Relaxed structures from a DFT study of SiFI adsorbed on Si-terminated TaSi2(10-12)

They can include metastable forms and reference structures, such as a clean host or a free molecule. Learned potentials proposed many of the starting structures, and made any amorphous part.

A slab (FISi61Ta27), relaxed in rev-vdW-DF2 with the first 45 atoms held:
90
Lattice="14.3049 0 0 -4.6427 10.6756 0 0 0 25" pbc="T T F"
Si 10.787 1.638 6
Si 6.519 2.264 6.038
Si -0.298 5.197 6
Si 9.74 5.822 6.038
Si 2.923 8.755 6
Si -1.344 9.381 6.038
Si 13.721 0.529 6.488
Si 2.636 4.087 6.488
Si 5.857 7.646 6.488
Ta 8.317 0.564 6.88
Si 4.068 1.101 6.86
Ta 11.538 4.123 6.88
Si 7.289 4.66 6.86
Ta 0.454 7.681 6.88
Si 10.509 8.218 6.86
Ta 0.257 3.004 7.31
Ta 3.478 6.563 7.31
Ta 6.698 10.121 7.31
Ta 1.67 0.107 7.74
Ta 4.891 3.665 7.74
Ta 8.112 7.224 7.74
Si 9.069 3.049 7.759
Si -2.015 6.607 7.759
Si 1.205 10.166 7.759
Si 12.182 1.921 8.132
Si 1.098 5.48 8.132
Si 4.319 9.038 8.132
Si 6.761 2.045 8.581
Si 2.493 2.671 8.62
Si 9.981 5.604 8.581
Si 5.714 6.229 8.62
Si -1.103 9.162 8.581
Si 8.935 9.788 8.62
Si 9.695 0.936 9.069
Si -1.389 4.494 9.069
Si 1.831 8.053 9.069
Si 0.042 1.508 9.442
Si 3.263 5.067 9.442
Si 6.483 8.625 9.442
Ta 4.291 0.971 9.461
Ta 7.512 4.53 9.461
Ta 10.733 8.088 9.461
Ta 10.536 3.411 9.891
Ta -0.548 6.97 9.891
Ta 2.672 10.528 9.891
Ta 11.945 0.516 10.295
Si 5.05 3.442 10.31
Ta 0.864 4.076 10.304
Si 8.267 7 10.31
Ta 4.086 7.627 10.304
Si -2.83 10.557 10.309
Si 8.177 2.334 10.693
Si 11.395 5.89 10.697
Si 0.315 9.426 10.733
Si 2.701 2.454 11.22
Si 12.776 3.077 11.169
Si 1.69 6.649 11.176
Si 9.142 9.577 11.233
Si 4.92 10.194 11.165
Si 5.93 6.019 11.254
Si 5.652 1.357 11.73
Si 8.864 4.925 11.719
Si -2.208 8.498 11.721
Ta 0.28 1.406 12.015
Ta 3.512 4.972 12.019
Ta 6.736 8.525 12.022
Si 10.412 1.915 12.196
Si -0.656 5.444 12.192
Si 2.563 9.022 12.207
Ta 3.311 0.258 12.43
Ta 6.546 3.791 12.393
Ta 9.76 7.361 12.393
Ta 7.943 0.924 12.822
Ta 11.127 4.443 12.828
Si 12.223 0.248 12.939
Si 4.376 7.377 12.949
Ta 0.057 8.009 12.912
Si 1.149 3.768 12.956
Si 4.13 2.723 13.205
Si 7.356 6.228 13.256
Si -3.755 9.804 13.255
Si -2.249 6.777 13.508
Si 12.734 2.608 13.572
Si 8.874 3.303 13.614
Si 1.689 6.139 13.553
Si 4.915 9.762 13.565
Si 1.113 10.443 13.635
Si 3.714 0.067 14.895
I -0.488 8.368 15.89
F 3.539 0.927 16.25

A slab (FISi61Ta27), relaxed in rev-vdW-DF2 with the first 45 atoms held:
90
Lattice="14.3049 0 0 -4.6427 10.6756 0 0 0 25" pbc="T T F"
Si 10.787 1.638 6
Si 6.519 2.264 6.038
Si -0.298 5.197 6
Si 9.74 5.822 6.038
Si 2.923 8.755 6
Si -1.344 9.381 6.038
Si 13.721 0.529 6.488
Si 2.636 4.087 6.488
Si 5.857 7.646 6.488
Ta 8.317 0.564 6.88
Si 4.068 1.101 6.86
Ta 11.538 4.123 6.88
Si 7.289 4.66 6.86
Ta 0.454 7.681 6.88
Si 10.509 8.218 6.86
Ta 0.257 3.004 7.31
Ta 3.478 6.563 7.31
Ta 6.698 10.121 7.31
Ta 1.67 0.107 7.74
Ta 4.891 3.665 7.74
Ta 8.112 7.224 7.74
Si 9.069 3.049 7.759
Si -2.015 6.607 7.759
Si 1.205 10.166 7.759
Si 12.182 1.921 8.132
Si 1.098 5.48 8.132
Si 4.319 9.038 8.132
Si 6.761 2.045 8.581
Si 2.493 2.671 8.62
Si 9.981 5.604 8.581
Si 5.714 6.229 8.62
Si -1.103 9.162 8.581
Si 8.935 9.788 8.62
Si 9.695 0.936 9.069
Si -1.389 4.494 9.069
Si 1.831 8.053 9.069
Si 0.042 1.508 9.442
Si 3.263 5.067 9.442
Si 6.483 8.625 9.442
Ta 4.291 0.971 9.461
Ta 7.512 4.53 9.461
Ta 10.733 8.088 9.461
Ta 10.536 3.411 9.891
Ta -0.548 6.97 9.891
Ta 2.672 10.528 9.891
Ta 11.944 0.514 10.295
Si 5.05 3.446 10.313
Ta 0.862 4.072 10.298
Si 8.257 6.995 10.304
Ta 4.083 7.634 10.305
Si -2.821 10.577 10.31
Si 8.179 2.326 10.693
Si 11.405 5.887 10.698
Si 0.322 9.43 10.722
Si 2.693 2.456 11.229
Si 12.776 3.064 11.167
Si 1.689 6.647 11.175
Si 9.142 9.576 11.209
Si 4.916 10.195 11.169
Si 5.925 6.02 11.26
Si 5.68 1.358 11.7
Si 8.865 4.913 11.714
Si -2.224 8.518 11.735
Ta 0.289 1.408 12.025
Ta 3.505 4.973 12.027
Ta 6.739 8.525 12.022
Si 10.403 1.907 12.199
Si -0.635 5.446 12.201
Si 2.552 9.029 12.203
Ta 3.362 0.254 12.388
Ta 6.553 3.791 12.39
Ta 9.751 7.349 12.363
Ta 7.928 0.915 12.843
Ta 11.125 4.426 12.828
Si 12.225 0.246 12.942
Si 4.363 7.383 12.947
Ta 0.049 8.032 12.906
Si 1.137 3.786 12.957
Si 4.165 2.706 13.181
Si 7.375 6.228 13.247
Si -3.835 9.787 13.316
Si -2.263 6.744 13.473
Si 12.751 2.614 13.576
Si 8.87 3.304 13.621
Si 1.697 6.18 13.563
Si 4.907 9.755 13.573
Si 1.063 10.442 13.6
Si -2.027 10.471 14.754
I -0.806 8.359 15.839
F 2.191 0.599 16.086

A slab (FISi61Ta27), relaxed in rev-vdW-DF2 with the first 45 atoms held:
90
Lattice="14.3049 0 0 -4.6427 10.6756 0 0 0 25" pbc="T T F"
Si 10.787 1.638 6
Si 6.519 2.264 6.038
Si -0.298 5.197 6
Si 9.74 5.822 6.038
Si 2.923 8.755 6
Si -1.344 9.381 6.038
Si 13.721 0.529 6.488
Si 2.636 4.087 6.488
Si 5.857 7.646 6.488
Ta 8.317 0.564 6.88
Si 4.068 1.101 6.86
Ta 11.538 4.123 6.88
Si 7.289 4.66 6.86
Ta 0.454 7.681 6.88
Si 10.509 8.218 6.86
Ta 0.257 3.004 7.31
Ta 3.478 6.563 7.31
Ta 6.698 10.121 7.31
Ta 1.67 0.107 7.74
Ta 4.891 3.665 7.74
Ta 8.112 7.224 7.74
Si 9.069 3.049 7.759
Si -2.015 6.607 7.759
Si 1.205 10.166 7.759
Si 12.182 1.921 8.132
Si 1.098 5.48 8.132
Si 4.319 9.038 8.132
Si 6.761 2.045 8.581
Si 2.493 2.671 8.62
Si 9.981 5.604 8.581
Si 5.714 6.229 8.62
Si -1.103 9.162 8.581
Si 8.935 9.788 8.62
Si 9.695 0.936 9.069
Si -1.389 4.494 9.069
Si 1.831 8.053 9.069
Si 0.042 1.508 9.442
Si 3.263 5.067 9.442
Si 6.483 8.625 9.442
Ta 4.291 0.971 9.461
Ta 7.512 4.53 9.461
Ta 10.733 8.088 9.461
Ta 10.536 3.411 9.891
Ta -0.548 6.97 9.891
Ta 2.672 10.528 9.891
Ta 11.948 0.516 10.303
Si 5.051 3.454 10.313
Ta 0.873 4.068 10.294
Si 8.266 7.004 10.313
Ta 4.085 7.628 10.298
Si -2.819 10.563 10.324
Si 8.174 2.322 10.698
Si 11.399 5.883 10.695
Si 0.321 9.443 10.695
Si 12.771 3.084 11.169
Si 1.683 6.642 11.173
Si 9.139 9.568 11.239
Si 4.913 10.201 11.172
Si 2.714 2.446 11.309
Si 5.925 6.019 11.261
Si 8.872 4.925 11.714
Si -2.221 8.473 11.714
Si 5.606 1.369 11.778
Ta 0.272 1.417 12.017
Ta 3.496 4.989 12.016
Ta 6.729 8.53 12.024
Si 10.408 1.923 12.208
Si -0.69 5.478 12.193
Si 2.562 9.025 12.184
Ta 3.321 0.188 12.447
Ta 6.56 3.791 12.39
Ta 9.768 7.348 12.39
Ta 7.903 0.914 12.844
Ta 11.135 4.478 12.839
Ta 0.049 8.022 12.836
Si 12.219 0.277 12.949
Si 1.095 3.823 12.94
Si 4.357 7.381 12.944
Si 7.37 6.227 13.249
Si 4.179 2.837 13.314
Si -3.755 9.791 13.251
Si 12.785 2.665 13.581
Si 8.877 3.313 13.61
Si 1.656 6.178 13.583
Si -2.209 6.864 13.62
Si 4.903 9.767 13.575
Si 1.052 10.357 13.61
Si 3.262 1.173 14.84
F 4.32 0.877 16.04
I 1.364 2.099 16.199

A slab (FISi61Ta27), relaxed in rev-vdW-DF2 with the first 45 atoms held:
90
Lattice="14.3049 0 0 -4.6427 10.6756 0 0 0 25" pbc="T T F"
Si 10.787 1.638 6
Si 6.519 2.264 6.038
Si -0.298 5.197 6
Si 9.74 5.822 6.038
Si 2.923 8.755 6
Si -1.344 9.381 6.038
Si 13.721 0.529 6.488
Si 2.636 4.087 6.488
Si 5.857 7.646 6.488
Ta 8.317 0.564 6.88
Si 4.068 1.101 6.86
Ta 11.538 4.123 6.88
Si 7.289 4.66 6.86
Ta 0.454 7.681 6.88
Si 10.509 8.218 6.86
Ta 0.257 3.004 7.31
Ta 3.478 6.563 7.31
Ta 6.698 10.121 7.31
Ta 1.67 0.107 7.74
Ta 4.891 3.665 7.74
Ta 8.112 7.224 7.74
Si 9.069 3.049 7.759
Si -2.015 6.607 7.759
Si 1.205 10.166 7.759
Si 12.182 1.921 8.132
Si 1.098 5.48 8.132
Si 4.319 9.038 8.132
Si 6.761 2.045 8.581
Si 2.493 2.671 8.62
Si 9.981 5.604 8.581
Si 5.714 6.229 8.62
Si -1.103 9.162 8.581
Si 8.935 9.788 8.62
Si 9.695 0.936 9.069
Si -1.389 4.494 9.069
Si 1.831 8.053 9.069
Si 0.042 1.508 9.442
Si 3.263 5.067 9.442
Si 6.483 8.625 9.442
Ta 4.291 0.971 9.461
Ta 7.512 4.53 9.461
Ta 10.733 8.088 9.461
Ta 10.536 3.411 9.891
Ta -0.548 6.97 9.891
Ta 2.672 10.528 9.891
Ta 11.939 0.522 10.302
Si 5.042 3.442 10.312
Ta 0.869 4.072 10.308
Si 8.257 6.992 10.306
Ta 4.085 7.631 10.299
Si -2.79 10.563 10.334
Si 8.169 2.329 10.695
Si 11.393 5.874 10.697
Si 0.306 9.461 10.709
Si 12.771 3.09 11.183
Si 1.699 6.629 11.152
Si 9.117 9.556 11.168
Si 4.916 10.198 11.166
Si 2.703 2.443 11.262
Si 5.921 6.019 11.263
Si 5.638 1.366 11.716
Si 8.864 4.919 11.721
Si -2.196 8.463 11.752
Ta 0.267 1.411 12.01
Ta 3.509 4.957 12.021
Ta 6.729 8.528 12.02
Si 10.396 1.916 12.2
Si -0.708 5.504 12.219
Si 2.545 9.033 12.185
Ta 6.54 3.793 12.387
Ta 9.743 7.359 12.38
Ta 3.306 0.235 12.484
Ta 7.91 0.906 12.835
Ta 11.125 4.46 12.839
Ta 0.112 8.03 12.849
Si 12.224 0.239 12.949
Si 4.349 7.383 12.936
Si 1.092 3.785 12.963
Si 4.148 2.698 13.241
Si 7.374 6.23 13.242
Si -3.878 9.823 13.176
Si 1.64 6.103 13.536
Si 12.694 2.583 13.583
Si 8.856 3.305 13.613
Si 4.909 9.764 13.568
Si 1.047 10.446 13.612
Si -2.356 6.825 13.665
Si -0.834 8.175 15.149
I -1.968 10.402 15.721
F -0.695 7.453 16.584

A slab (FISi61Ta27), relaxed in rev-vdW-DF2 with the first 45 atoms held:
90
Lattice="14.3049 0 0 -4.6427 10.6756 0 0 0 25" pbc="T T F"
Si 10.787 1.638 6
Si 6.519 2.264 6.038
Si -0.298 5.197 6
Si 9.74 5.822 6.038
Si 2.923 8.755 6
Si -1.344 9.381 6.038
Si 13.721 0.529 6.488
Si 2.636 4.087 6.488
Si 5.857 7.646 6.488
Ta 8.317 0.564 6.88
Si 4.068 1.101 6.86
Ta 11.538 4.123 6.88
Si 7.289 4.66 6.86
Ta 0.454 7.681 6.88
Si 10.509 8.218 6.86
Ta 0.257 3.004 7.31
Ta 3.478 6.563 7.31
Ta 6.698 10.121 7.31
Ta 1.67 0.107 7.74
Ta 4.891 3.665 7.74
Ta 8.112 7.224 7.74
Si 9.069 3.049 7.759
Si -2.015 6.607 7.759
Si 1.205 10.166 7.759
Si 12.182 1.921 8.132
Si 1.098 5.48 8.132
Si 4.319 9.038 8.132
Si 6.761 2.045 8.581
Si 2.493 2.671 8.62
Si 9.981 5.604 8.581
Si 5.714 6.229 8.62
Si -1.103 9.162 8.581
Si 8.935 9.788 8.62
Si 9.695 0.936 9.069
Si -1.389 4.494 9.069
Si 1.831 8.053 9.069
Si 0.042 1.508 9.442
Si 3.263 5.067 9.442
Si 6.483 8.625 9.442
Ta 4.291 0.971 9.461
Ta 7.512 4.53 9.461
Ta 10.733 8.088 9.461
Ta 10.536 3.411 9.891
Ta -0.548 6.97 9.891
Ta 2.672 10.528 9.891
Ta 11.954 0.514 10.3
Si 5.044 3.437 10.307
Ta 0.865 4.058 10.287
Si 8.279 7.002 10.325
Ta 4.078 7.634 10.298
Si -2.81 10.571 10.305
Si 8.178 2.327 10.693
Si 11.387 5.881 10.702
Si 0.318 9.438 10.686
Si 2.709 2.458 11.247
Si 12.768 3.074 11.166
Si 5.893 5.987 11.191
Si 1.699 6.632 11.164
Si 4.909 10.202 11.171
Si 9.118 9.562 11.312
Si 5.664 1.361 11.707
Si 8.859 4.919 11.736
Si -2.236 8.467 11.735
Ta 0.286 1.432 12.007
Ta 3.503 4.958 12.026
Ta 6.703 8.516 12.012
Si 10.381 1.916 12.203
Si -0.642 5.46 12.188
Si 2.538 9.031 12.197
Ta 3.359 0.231 12.359
Ta 6.545 3.776 12.379
Ta 9.717 7.33 12.469
Ta 7.914 0.911 12.833
Ta 11.137 4.45 12.822
Ta 0.061 8.033 12.815
Si 12.159 0.262 12.946
Si 1.143 3.807 12.934
Si 4.348 7.375 12.94
Si 4.157 2.662 13.235
Si 7.217 6.206 13.197
Si -3.591 9.957 13.25
Si 12.766 2.633 13.577
Si 8.879 3.304 13.632
Si 1.685 6.203 13.563
Si -2.216 6.791 13.61
Si 4.872 9.739 13.577
Si 1.014 10.416 13.612
Si -2.929 8.569 14.978
I 9.026 7.594 15.507
F -2.284 9.003 16.394
